Relaxed structures: Immm RbO(011) on P63/mmc MoSe2(0001)

6 cells of RbO(011) on 12 of MoSe2(0001), with [11-1] along [1-210]; the film is strained by +1.2% and −1.7% in the plane and +0.3% along its normal. The learned potential PET-MAD placed the film on the substrate, for up to three pairs of terminations. DFT then relaxed up to 6 Å on each side of the interface, with the rest of the substrate held and the rest of the film rigid, and the same atoms of each slab alone.

The interface (48 Mo, 48 O, 48 Rb and 96 Se atoms), relaxed in r2SCAN+rVV10:
240
Lattice="-4.9649 -8.5995 0 9.9299 -5.733 0 0 0 56" pbc="T T F"
Se 3.315 -13.377 6.835
Se -1.65 -10.511 6.835
Se 1.66 -10.511 6.835
Se 4.97 -10.511 6.835
Se -3.305 -7.644 6.835
Se 0.005 -7.644 6.835
Se 3.315 -7.644 6.835
Se 6.625 -7.644 6.835
Se -1.65 -4.778 6.835
Se 1.66 -4.778 6.835
Se 4.97 -4.778 6.835
Se 0.005 -1.911 6.835
Mo 4.968 -12.422 8.49
Mo 0.003 -9.556 8.49
Mo 3.313 -9.556 8.49
Mo 6.623 -9.556 8.49
Mo -1.652 -6.689 8.49
Mo 1.658 -6.689 8.49
Mo 4.968 -6.69 8.49
Mo 8.278 -6.689 8.49
Mo 0.003 -3.823 8.49
Mo 3.313 -3.823 8.49
Mo 6.623 -3.823 8.49
Mo 1.658 -0.956 8.49
Se 1.657 -10.512 10.139
Se 4.967 -10.512 10.139
Se -3.308 -7.646 10.139
Se 0.002 -7.646 10.139
Se 3.312 -7.646 10.139
Se 6.622 -7.646 10.139
Se -1.653 -4.779 10.139
Se 1.657 -4.779 10.139
Se 4.967 -4.779 10.139
Se 8.277 -4.779 10.139
Se 0.002 -1.912 10.139
Se 3.312 -1.913 10.139
Se 4.965 -12.422 13.424
Se 0 -9.555 13.424
Se 3.31 -9.555 13.424
Se 6.62 -9.555 13.424
Se -1.655 -6.688 13.424
Se 1.655 -6.689 13.424
Se 4.965 -6.689 13.424
Se 8.275 -6.688 13.424
Se 0 -3.822 13.424
Se 3.31 -3.822 13.424
Se 6.62 -3.822 13.424
Se 1.655 -0.955 13.424
Mo 1.655 -10.511 15.083
Mo 4.965 -10.511 15.083
Mo -3.31 -7.644 15.083
Mo 0 -7.644 15.083
Mo 3.31 -7.644 15.083
Mo 6.62 -7.644 15.083
Mo -1.655 -4.777 15.083
Mo 1.655 -4.777 15.083
Mo 4.965 -4.777 15.083
Mo 8.275 -4.778 15.083
Mo 0 -1.911 15.083
Mo 3.31 -1.911 15.083
Se 4.965 -12.422 16.742
Se 0 -9.555 16.742
Se 3.31 -9.555 16.742
Se 6.62 -9.555 16.742
Se -1.655 -6.688 16.742
Se 1.655 -6.689 16.742
Se 4.965 -6.689 16.742
Se 8.275 -6.688 16.742
Se 0 -3.822 16.742
Se 3.31 -3.822 16.742
Se 6.62 -3.822 16.742
Se 1.655 -0.955 16.742
Se 1.655 -10.511 19.987
Se 4.965 -10.511 19.987
Se -3.31 -7.644 19.987
Se 0 -7.644 19.987
Se 3.31 -7.644 19.987
Se 6.62 -7.644 19.987
Se -1.655 -4.777 19.987
Se 1.655 -4.777 19.987
Se 4.965 -4.777 19.987
Se 8.275 -4.778 19.987
Se 0 -1.911 19.987
Se 3.31 -1.911 19.987
Mo 4.965 -12.422 21.646
Mo 0 -9.555 21.646
Mo 3.31 -9.555 21.646
Mo 6.62 -9.555 21.646
Mo -1.655 -6.688 21.646
Mo 1.655 -6.689 21.646
Mo 4.965 -6.689 21.646
Mo 8.275 -6.688 21.646
Mo 0 -3.822 21.646
Mo 3.31 -3.822 21.646
Mo 6.62 -3.822 21.646
Mo 1.655 -0.955 21.646
Se 1.655 -10.511 23.305
Se 4.965 -10.511 23.305
Se -3.31 -7.644 23.305
Se 0 -7.644 23.305
Se 3.31 -7.644 23.305
Se 6.62 -7.644 23.305
Se -1.655 -4.777 23.305
Se 1.655 -4.777 23.305
Se 4.965 -4.777 23.305
Se 8.275 -4.778 23.305
Se 0 -1.911 23.305
Se 3.31 -1.911 23.305
Se 4.973 -12.418 26.54
Se 3.317 -9.551 26.532
Se 6.621 -9.56 26.547
Se -3.317 -9.549 26.544
Se -0.007 -9.548 26.535
Se 1.65 -6.684 26.541
Se 4.958 -6.693 26.53
Se 8.276 -6.694 26.536
Se -0.007 -3.823 26.55
Se 3.294 -3.818 26.532
Se 6.62 -3.823 26.522
Se -1.66 -6.684 26.554
Mo 3.315 -13.374 28.185
Mo 1.66 -10.507 28.179
Mo 4.96 -10.511 28.204
Mo -3.316 -7.645 28.212
Mo 0.002 -7.64 28.203
Mo 3.305 -7.644 28.196
Mo 6.612 -7.643 28.194
Mo -1.656 -4.775 28.216
Mo 1.652 -4.777 28.204
Mo 4.954 -4.776 28.18
Mo 0.001 -1.91 28.204
Mo 3.3 -1.911 28.196
Se 0.008 -9.567 29.832
Se 4.962 -6.675 29.842
Se 8.26 -6.679 29.84
Se 6.613 -3.823 29.814
Se 4.955 -12.422 29.866
Se 3.302 -9.558 29.855
Se 6.61 -9.544 29.863
Se -1.653 -6.694 29.867
Se 1.657 -6.691 29.864
Se -0.001 -3.817 29.87
Se 3.317 -3.818 29.851
Se 1.655 -0.956 29.87
Rb -0.658 -8.918 33.143
Rb 4.322 -8.014 33.088
Rb -3.131 -5.614 33.085
Rb 1.829 -4.675 33.063
Rb -0.597 -1.321 33.117
Rb 1.879 -12.27 33.189
O 4.126 -10.713 33.848
O -3.33 -8.326 33.848
O 1.638 -7.379 33.834
O 6.63 -6.414 33.829
O -0.839 -4.046 33.829
O 4.138 -3.057 33.829
O -0.012 -11.05 34.906
O 4.978 -10.089 34.884
O -2.495 -7.702 34.9
O 2.491 -6.751 34.87
O 7.459 -5.815 34.898
O 0.011 -3.431 34.874
Rb 7.227 -8.554 35.432
Rb -0.225 -6.161 35.447
Rb 4.734 -5.209 35.426
Rb 2.251 -1.87 35.443
Rb 4.743 -12.84 35.454
Rb 2.262 -9.488 35.452
Rb -0.007 -11.002 37.763
Rb 4.962 -10.044 37.764
Rb -2.488 -7.657 37.764
Rb 2.477 -6.698 37.763
Rb 7.44 -5.748 37.761
Rb -0.008 -3.357 37.76
O 4.765 -12.756 38.296
O 2.282 -9.412 38.296
O 7.247 -8.457 38.296
O -0.2 -6.068 38.296
O 4.765 -5.112 38.296
O 2.282 -1.768 38.296
O 5.532 -12.22 39.481
O -1.915 -9.831 39.481
O 3.05 -8.876 39.481
O 8.015 -7.92 39.481
O 0.568 -5.531 39.481
O 5.532 -4.576 39.481
Rb 2.859 -11.574 40.005
Rb 0.376 -8.23 40.005
Rb 5.341 -7.275 40.005
Rb -2.106 -4.886 40.005
Rb 2.859 -3.93 40.005
Rb 0.377 -0.586 40.005
Rb 5.582 -12.17 42.326
Rb -1.865 -9.781 42.326
Rb 3.1 -8.825 42.326
Rb 8.065 -7.87 42.326
Rb 0.617 -5.481 42.326
Rb 5.582 -4.526 42.326
O 2.912 -11.516 42.849
O 0.429 -8.172 42.849
O 5.394 -7.216 42.849
O -2.053 -4.828 42.849
O 2.912 -3.872 42.849
O 0.429 -0.528 42.849
O 3.679 -10.979 44.034
O -3.768 -8.591 44.034
O 1.197 -7.635 44.034
O 6.162 -6.68 44.034
O -1.286 -4.291 44.034
O 3.679 -3.336 44.034
Rb 1.006 -10.334 44.559
Rb 5.97 -9.379 44.559
Rb -1.477 -6.99 44.559
Rb 3.488 -6.035 44.559
Rb 8.453 -5.079 44.559
Rb 1.006 -2.69 44.559
Rb 3.706 -10.928 46.882
Rb -3.741 -8.539 46.882
Rb 1.224 -7.583 46.882
Rb 6.189 -6.628 46.882
Rb -1.259 -4.239 46.882
Rb 3.706 -3.284 46.882
O 1.025 -10.31 47.425
O 5.99 -9.354 47.425
O -1.457 -6.965 47.425
O 3.508 -6.01 47.425
O 8.473 -5.054 47.425
O 1.025 -2.666 47.425
O 4.308 -13.057 48.562
O 1.826 -9.713 48.562
O 6.791 -8.757 48.562
O -0.657 -6.368 48.562
O 4.308 -5.413 48.562
O 1.826 -2.068 48.562
Rb 6.604 -11.473 49.129
Rb -0.843 -9.084 49.129
Rb 4.122 -8.128 49.129
Rb 9.087 -7.173 49.129
Rb 1.639 -4.784 49.129
Rb 6.604 -3.828 49.129

The strained slab of Immm RbO(011) alone (48 O and 48 Rb atoms), relaxed in r2SCAN+rVV10:
96
Lattice="-4.9649 -8.5995 0 9.9299 -5.733 0 0 0 30.24" pbc="T T F"
Rb 1.845 -12.309 7.158
Rb -0.638 -8.964 7.16
Rb 4.328 -8.008 7.156
Rb -3.12 -5.622 7.158
Rb 1.845 -4.664 7.157
Rb -0.637 -1.321 7.158
O 4.127 -10.73 7.749
O 1.644 -7.386 7.749
O 6.608 -6.431 7.749
O -0.839 -4.043 7.749
O -3.322 -8.343 7.751
O 4.127 -3.087 7.75
O 0.007 -11.067 8.835
O 4.971 -10.111 8.832
O -2.478 -7.724 8.835
O 2.489 -6.766 8.833
O 7.454 -5.812 8.833
O 0.006 -3.424 8.833
Rb 4.743 -12.853 9.421
Rb 2.264 -9.508 9.419
Rb 7.227 -8.553 9.42
Rb -0.221 -6.165 9.421
Rb 4.745 -5.21 9.421
Rb 2.263 -1.866 9.422
Rb -0.024 -11.002 11.737
Rb 4.94 -10.047 11.738
Rb -2.507 -7.657 11.737
Rb 2.458 -6.702 11.737
Rb 7.423 -5.747 11.738
Rb -0.024 -3.358 11.737
O 4.744 -12.756 12.259
O 2.262 -9.412 12.259
O 7.227 -8.456 12.259
O -0.221 -6.067 12.259
O 4.744 -5.112 12.259
O 2.262 -1.768 12.259
O 5.512 -12.219 13.444
O -1.936 -9.831 13.444
O 3.029 -8.875 13.444
O 7.994 -7.92 13.444
O 0.547 -5.531 13.444
O 5.512 -4.575 13.444
Rb 2.838 -11.574 13.968
Rb 0.356 -8.23 13.968
Rb 5.321 -7.274 13.968
Rb -2.127 -4.886 13.968
Rb 2.838 -3.93 13.968
Rb 0.356 -0.586 13.968
Rb 5.562 -12.169 16.289
Rb -1.886 -9.781 16.289
Rb 3.079 -8.825 16.289
Rb 8.044 -7.87 16.289
Rb 0.597 -5.481 16.289
Rb 5.562 -4.525 16.289
O 2.891 -11.516 16.812
O 0.408 -8.171 16.812
O 5.373 -7.216 16.812
O -2.074 -4.827 16.812
O 2.891 -3.872 16.812
O 0.408 -0.527 16.812
O 3.658 -10.979 17.997
O -3.789 -8.591 17.997
O 1.176 -7.635 17.997
O 6.141 -6.679 17.997
O -1.307 -4.291 17.997
O 3.659 -3.335 17.997
Rb 0.985 -10.334 18.521
Rb 5.95 -9.378 18.521
Rb -1.498 -6.99 18.521
Rb 3.467 -6.034 18.521
Rb 8.432 -5.079 18.521
Rb 0.985 -2.69 18.521
Rb 3.685 -10.927 20.845
Rb -3.762 -8.539 20.845
Rb 1.203 -7.583 20.845
Rb 6.168 -6.628 20.845
Rb -1.28 -4.239 20.845
Rb 3.685 -3.283 20.845
O 1.005 -10.309 21.388
O 5.97 -9.354 21.388
O -1.478 -6.965 21.388
O 3.487 -6.01 21.388
O 8.452 -5.054 21.388
O 1.005 -2.665 21.388
O 4.288 -13.056 22.525
O 1.805 -9.712 22.525
O 6.77 -8.757 22.525
O -0.677 -6.368 22.525
O 4.288 -5.412 22.525
O 1.805 -2.068 22.525
Rb 6.584 -11.472 23.092
Rb -0.864 -9.083 23.092
Rb 4.101 -8.128 23.092
Rb 9.066 -7.172 23.092
Rb 1.619 -4.784 23.092
Rb 6.584 -3.828 23.092
